Relaxed structures: Fm-3m Mg2Sn(111) on F-43m InP(100)

5 cells of Mg2Sn(111) on 6 of InP(100), with [1-21] along [01-1]; the film is strained by +4.8% and +0.9% in the plane and −1.2% along its normal. The learned potential PET-MAD placed the film on the substrate, for up to three pairs of terminations. DFT then relaxed up to 6 Å on each side of the interface, with the rest of the substrate held and the rest of the film rigid, and the same atoms of each slab alone.

The interface (48 In, 60 Mg, 48 P and 30 Sn atoms), relaxed in r2SCAN+rVV10:
186
Lattice="0 8.3241 0 -12.4861 -4.162 0 0 0 57.6" pbc="T T F"
In -8.325 0.005 6.719
In -0.001 0.005 6.719
In -4.163 4.167 6.719
P -8.323 -2.378 6.924
P -4.161 1.784 6.924
P -8.323 2.387 6.926
P 0.001 2.387 6.926
P 0.001 5.946 6.924
P -4.161 6.549 6.926
In -10.404 -2.082 8.479
In -6.247 -2.082 8.48
In -10.409 2.08 8.48
In -6.242 2.08 8.479
In -2.084 2.08 8.48
In -2.08 6.242 8.479
P -10.398 -0.002 9.968
P -6.25 -0.001 9.967
P -2.074 -0.002 9.968
P -10.412 4.161 9.967
P -6.236 4.16 9.968
P -2.088 4.161 9.967
In -8.324 0 11.431
In -4.162 0 11.431
In 0 0 11.431
In -8.324 4.162 11.431
In -4.162 4.162 11.431
In 0 4.162 11.431
P -8.324 -2.081 12.903
P -8.324 2.081 12.903
P -4.162 2.081 12.903
P 0 2.081 12.903
P -4.162 6.243 12.903
P 0 6.243 12.903
In -10.405 -2.081 14.374
In -6.243 -2.081 14.374
In -10.405 2.081 14.374
In -6.243 2.081 14.374
In -2.081 2.081 14.374
In -2.081 6.243 14.374
P -10.405 0 15.846
P -6.243 0 15.846
P -2.081 0 15.846
P -10.405 4.162 15.846
P -6.243 4.162 15.846
P -2.081 4.162 15.846
In -8.324 0 17.317
In -4.162 0 17.317
In 0 0 17.317
In -8.324 4.162 17.317
In -4.162 4.162 17.317
In 0 4.162 17.317
P -8.324 -2.081 18.788
P -8.324 2.081 18.788
P -4.162 2.081 18.788
P 0 2.081 18.788
P -4.162 6.243 18.788
P 0 6.243 18.788
In -10.405 -2.081 20.26
In -6.243 -2.081 20.26
In -10.405 2.081 20.26
In -6.243 2.081 20.26
In -2.081 2.081 20.26
In -2.081 6.243 20.26
P -10.405 0 21.732
P -6.243 0 21.732
P -2.081 0 21.732
P -10.405 4.162 21.732
P -6.243 4.162 21.732
P -2.081 4.162 21.732
In -8.324 0 23.203
In -4.162 0 23.203
In 0 0 23.203
In -8.324 4.162 23.203
In -4.162 4.162 23.203
In 0 4.162 23.203
P -12.43 -2.075 24.639
P -8.357 -2.078 24.651
P -8.326 2.074 24.734
P -4.153 2.08 24.663
P -4.174 6.244 24.65
P -0.009 6.239 24.703
In -2.023 2.056 26.067
In -6.279 6.189 26.069
In -10.391 -2.106 26.179
In -10.432 2.076 26.236
In -6.197 2.135 26.17
In -2.126 6.332 26.159
P -2.301 4.153 27.479
P -6.155 -0.043 27.612
P -1.951 0.073 27.645
P -10.482 4.178 27.658
P -10.373 -0.072 27.751
P -6.26 4.202 27.761
In -0.256 3.946 28.827
In -3.992 0.313 29.133
Mg -8.152 0.476 29.056
Mg -4.073 3.872 29.234
Mg -12.456 3.988 29.228
In -8.487 4.001 29.245
Mg -5.895 6.318 29.285
Mg -10.46 -0.728 30.494
Sn -3.217 6.28 30.849
Sn -10.44 2.133 30.879
Sn -5.615 2.086 30.906
Sn -0.48 2.059 31.03
Sn -8.04 -2.062 31.069
Mg -0.666 5.048 31.811
Mg -10.491 -3.491 31.957
Mg -7.964 0.829 32.029
Mg -3.046 0.8 31.953
Mg -5.528 4.874 31.992
Mg -10.493 2.142 33.844
Mg -3.107 6.348 33.792
Mg -8.005 -2.04 33.949
Mg -5.447 2.123 33.854
Mg -0.485 2.196 33.906
Sn -10.501 -3.387 34.846
Sn -8.004 0.775 34.846
Sn -3.009 0.775 34.846
Sn -5.506 4.937 34.846
Sn -0.512 4.937 34.846
Mg -10.501 -0.603 35.79
Mg -5.506 -0.603 35.79
Mg -8.003 3.558 35.79
Mg -3.009 3.558 35.79
Mg -0.512 7.721 35.79
Mg -10.501 -3.395 37.747
Mg -8.003 0.767 37.747
Mg -3.009 0.767 37.747
Mg -5.506 4.929 37.747
Mg -0.512 4.929 37.747
Sn -10.501 -0.612 38.691
Sn -5.506 -0.612 38.691
Sn -8.004 3.55 38.691
Sn -3.009 3.55 38.691
Sn -0.512 7.712 38.691
Mg -8.003 -1.991 39.634
Mg -10.501 2.171 39.634
Mg -5.506 2.171 39.634
Mg -0.512 2.171 39.634
Mg -3.009 6.333 39.634
Mg -10.501 -0.621 41.592
Mg -5.506 -0.621 41.592
Mg -8.003 3.541 41.592
Mg -3.009 3.541 41.592
Mg -0.512 7.703 41.592
Sn -8.004 -2 42.535
Sn -10.501 2.162 42.535
Sn -5.506 2.162 42.535
Sn -0.512 2.162 42.535
Sn -3.009 6.324 42.535
Mg -10.501 -3.378 43.479
Mg -8.003 0.784 43.479
Mg -3.009 0.784 43.479
Mg -5.506 4.946 43.479
Mg -0.512 4.946 43.479
Mg -8.003 -2.008 45.436
Mg -10.501 2.154 45.436
Mg -5.506 2.154 45.436
Mg -0.512 2.154 45.436
Mg -3.009 6.316 45.436
Sn -10.501 -3.387 46.38
Sn -8.004 0.775 46.38
Sn -3.009 0.775 46.38
Sn -5.506 4.937 46.38
Sn -0.512 4.937 46.38
Mg -10.498 -0.601 47.364
Mg -5.503 -0.601 47.364
Mg -8.001 3.561 47.364
Mg -3.006 3.561 47.364
Mg -0.509 7.723 47.364
Mg -10.496 -3.384 49.258
Mg -7.999 0.778 49.258
Mg -3.005 0.778 49.258
Mg -5.502 4.94 49.258
Mg -0.507 4.94 49.258
Sn -10.502 -0.611 50.328
Sn -5.508 -0.611 50.328
Sn -8.005 3.551 50.328
Sn -3.01 3.551 50.328
Sn -0.513 7.713 50.328
Mg -8 -1.985 50.905
Mg -10.497 2.177 50.905
Mg -5.503 2.177 50.905
Mg -0.508 2.177 50.905
Mg -3.005 6.339 50.905

The strained slab of Fm-3m Mg2Sn(111) alone (60 Mg and 30 Sn atoms), relaxed in r2SCAN+rVV10:
90
Lattice="0 8.3241 0 -12.4861 -4.162 0 0 0 33.6" pbc="T T F"
Mg -10.495 -0.642 6.514
Mg -5.501 -0.642 6.52
Mg -7.999 3.518 6.516
Mg -3.006 3.52 6.514
Mg -0.51 7.684 6.518
Sn -8 -2.016 7.079
Sn -10.499 2.147 7.083
Sn -5.505 2.146 7.082
Sn -0.509 2.149 7.082
Sn -3.007 6.309 7.082
Mg -5.496 4.915 8.15
Mg -10.492 -3.407 8.15
Mg -7.995 0.754 8.151
Mg -2.999 0.756 8.15
Mg -0.502 4.916 8.151
Mg -7.993 -2.022 10.039
Mg -10.491 2.141 10.041
Mg -5.496 2.14 10.042
Mg -0.502 2.141 10.041
Mg -2.999 6.303 10.041
Sn -10.496 -3.396 11.027
Sn -7.999 0.766 11.027
Sn -3.004 0.766 11.027
Sn -5.501 4.928 11.027
Sn -0.507 4.928 11.027
Mg -10.496 -0.613 11.971
Mg -5.501 -0.613 11.971
Mg -7.998 3.549 11.971
Mg -3.004 3.549 11.971
Mg -0.507 7.711 11.971
Mg -10.496 -3.405 13.928
Mg -7.998 0.757 13.928
Mg -3.004 0.757 13.928
Mg -5.501 4.919 13.928
Mg -0.507 4.919 13.928
Sn -10.496 -0.622 14.872
Sn -5.501 -0.622 14.872
Sn -7.999 3.54 14.872
Sn -3.004 3.54 14.872
Sn -0.507 7.702 14.872
Mg -7.998 -2 15.816
Mg -10.496 2.162 15.816
Mg -5.501 2.162 15.816
Mg -0.507 2.162 15.816
Mg -3.004 6.324 15.816
Mg -10.496 -0.63 17.773
Mg -5.501 -0.63 17.773
Mg -7.998 3.532 17.773
Mg -3.004 3.532 17.773
Mg -0.507 7.694 17.773
Sn -7.999 -2.009 18.717
Sn -10.496 2.153 18.717
Sn -5.501 2.153 18.717
Sn -0.507 2.153 18.717
Sn -3.004 6.315 18.717
Mg -10.496 -3.387 19.66
Mg -7.998 0.775 19.66
Mg -3.004 0.775 19.66
Mg -5.501 4.937 19.66
Mg -0.507 4.937 19.66
Mg -7.998 -2.017 21.618
Mg -10.496 2.145 21.618
Mg -5.501 2.145 21.618
Mg -0.507 2.145 21.618
Mg -3.004 6.307 21.618
Sn -10.496 -3.396 22.561
Sn -7.999 0.766 22.561
Sn -3.004 0.766 22.561
Sn -5.501 4.928 22.561
Sn -0.507 4.928 22.561
Mg -10.493 -0.61 23.545
Mg -5.498 -0.61 23.545
Mg -7.996 3.552 23.545
Mg -3.001 3.552 23.545
Mg -0.504 7.714 23.545
Mg -10.491 -3.393 25.44
Mg -7.994 0.769 25.44
Mg -3 0.768 25.44
Mg -5.497 4.93 25.44
Mg -0.502 4.931 25.44
Sn -10.497 -0.62 26.509
Sn -5.503 -0.621 26.509
Sn -8 3.541 26.509
Sn -3.005 3.541 26.509
Sn -0.508 7.704 26.509
Mg -7.995 -1.994 27.086
Mg -10.492 2.167 27.086
Mg -5.497 2.167 27.086
Mg -0.503 2.167 27.086
Mg -3 6.33 27.086

The interface (48 In, 60 Mg, 48 P and 30 Sn atoms), relaxed in r2SCAN+rVV10:
186
Lattice="0 8.3241 0 -12.4861 -4.162 0 0 0 60.48" pbc="T T F"
P -8.32 -2.136 7.458
P -12.482 2.026 7.458
P -4.158 2.026 7.458
In -9.93 -2.075 9.28
In -6.722 -2.071 9.291
In -10.884 2.091 9.291
In -5.768 2.087 9.28
In -2.56 2.091 9.291
In -1.606 6.25 9.28
P -10.405 0.005 10.689
P -6.248 0.008 10.692
P -2.081 0.005 10.689
P -10.41 4.17 10.692
P -6.243 4.167 10.689
P -2.086 4.17 10.692
In -8.328 0.025 12.187
In -4.164 -0.025 12.183
In -0.003 0.025 12.187
In -8.326 4.137 12.183
In -0.002 4.137 12.183
In -4.165 4.187 12.187
P -8.324 -2.081 13.652
P -8.324 2.081 13.652
P -4.162 2.081 13.652
P 0 2.081 13.652
P -4.162 6.243 13.652
P 0 6.243 13.652
In -10.405 -2.081 15.123
In -6.243 -2.081 15.123
In -10.405 2.081 15.123
In -6.243 2.081 15.123
In -2.081 2.081 15.123
In -2.081 6.243 15.123
P -10.405 0 16.595
P -6.243 0 16.595
P -2.081 0 16.595
P -10.405 4.162 16.595
P -6.243 4.162 16.595
P -2.081 4.162 16.595
In -8.324 0 18.066
In -4.162 0 18.066
In 0 0 18.066
In -8.324 4.162 18.066
In -4.162 4.162 18.066
In 0 4.162 18.066
P -8.324 -2.081 19.538
P -8.324 2.081 19.538
P -4.162 2.081 19.538
P 0 2.081 19.538
P -4.162 6.243 19.538
P 0 6.243 19.538
In -10.405 -2.081 21.009
In -6.243 -2.081 21.009
In -10.405 2.081 21.009
In -6.243 2.081 21.009
In -2.081 2.081 21.009
In -2.081 6.243 21.009
P -10.405 0 22.481
P -6.243 0 22.481
P -2.081 0 22.481
P -10.405 4.162 22.481
P -6.243 4.162 22.481
P -2.081 4.162 22.481
In -8.324 0 23.952
In -4.162 0 23.952
In 0 0 23.952
In -8.324 4.162 23.952
In -4.162 4.162 23.952
In 0 4.162 23.952
P -8.324 -2.081 25.424
P -8.324 2.081 25.424
P -4.162 2.081 25.424
P 0 2.081 25.424
P -4.162 6.243 25.424
P 0 6.243 25.424
In -10.423 -2.069 26.88
In -10.377 2.076 26.87
In -6.267 2.085 26.859
In -6.222 6.239 26.901
In -2.101 6.252 26.94
In -2.06 2.088 26.981
P -6.28 4.136 28.307
P -10.347 4.164 28.27
P -10.431 0.015 28.351
P -6.152 0.04 28.359
P -2.13 -0.021 28.51
P -2.008 4.203 28.49
In -8.297 -0.016 29.708
In -12.374 3.845 29.781
In -4.223 3.949 29.837
In -8.344 4.662 29.793
In -12.384 0.358 30.033
In -4.211 0.094 30.103
P -5.24 6.101 30.931
P -12.287 -2.243 31.1
P -8.213 2.185 31.108
Mg -2.16 2.603 31.537
Mg -10.92 2.293 31.932
Mg -5.763 2.45 31.86
Mg -8.469 -2.007 32.167
Mg -3.319 6.447 32.456
Sn -11.035 -3.285 33.122
Sn -1.053 5.029 33.055
Sn -8.695 0.68 33.221
Sn -3.699 0.861 33.186
Sn -5.946 5.09 33.23
Mg -8.477 3.633 33.831
Mg -11.239 -0.47 34.022
Mg -1.041 7.937 34.006
Mg -6.108 -0.393 34.097
Mg -3.504 3.685 34.135
Mg -11.103 -3.063 36.031
Mg -1.071 5.214 35.981
Mg -3.572 1.03 36.105
Mg -8.556 1.106 36.086
Mg -6.02 5.272 36.124
Sn -11.059 -0.298 36.979
Sn -6.064 -0.298 36.979
Sn -1.07 -0.298 36.979
Sn -8.562 3.864 36.979
Sn -3.567 3.864 36.979
Mg -8.561 -1.677 37.922
Mg -11.059 2.485 37.922
Mg -6.064 2.485 37.922
Mg -1.07 2.485 37.922
Mg -3.567 6.647 37.922
Mg -11.059 -0.307 39.88
Mg -6.064 -0.307 39.88
Mg -1.07 -0.307 39.88
Mg -8.561 3.855 39.88
Mg -3.567 3.855 39.88
Sn -8.562 -1.686 40.823
Sn -11.059 2.476 40.823
Sn -6.064 2.476 40.823
Sn -1.07 2.476 40.823
Sn -3.567 6.638 40.823
Mg -11.059 -3.064 41.767
Mg -8.561 1.098 41.767
Mg -3.567 1.098 41.767
Mg -6.064 5.26 41.767
Mg -1.07 5.26 41.767
Mg -8.561 -1.694 43.724
Mg -11.059 2.468 43.724
Mg -6.064 2.468 43.724
Mg -1.07 2.468 43.724
Mg -3.567 6.63 43.724
Sn -11.059 -3.073 44.668
Sn -8.562 1.089 44.668
Sn -3.567 1.089 44.668
Sn -6.064 5.251 44.668
Sn -1.07 5.251 44.668
Mg -11.059 -0.29 45.612
Mg -6.064 -0.29 45.612
Mg -1.07 -0.29 45.612
Mg -8.561 3.872 45.612
Mg -3.567 3.872 45.612
Mg -11.059 -3.082 47.569
Mg -8.561 1.08 47.569
Mg -3.567 1.081 47.569
Mg -6.064 5.242 47.569
Mg -1.07 5.242 47.569
Sn -11.059 -0.298 48.512
Sn -6.064 -0.298 48.512
Sn -1.07 -0.298 48.512
Sn -8.562 3.864 48.512
Sn -3.567 3.864 48.512
Mg -8.559 -1.674 49.496
Mg -11.056 2.488 49.496
Mg -6.061 2.488 49.496
Mg -1.067 2.488 49.496
Mg -3.564 6.65 49.496
Mg -11.054 -0.296 51.391
Mg -6.06 -0.296 51.391
Mg -1.065 -0.296 51.391
Mg -8.557 3.866 51.391
Mg -3.563 3.866 51.391
Sn -8.563 -1.685 52.46
Sn -11.06 2.477 52.46
Sn -6.066 2.477 52.46
Sn -1.071 2.477 52.46
Sn -3.568 6.639 52.46
Mg -11.055 -3.059 53.037
Mg -8.558 1.103 53.037
Mg -3.563 1.103 53.037
Mg -6.061 5.265 53.037
Mg -1.066 5.265 53.037
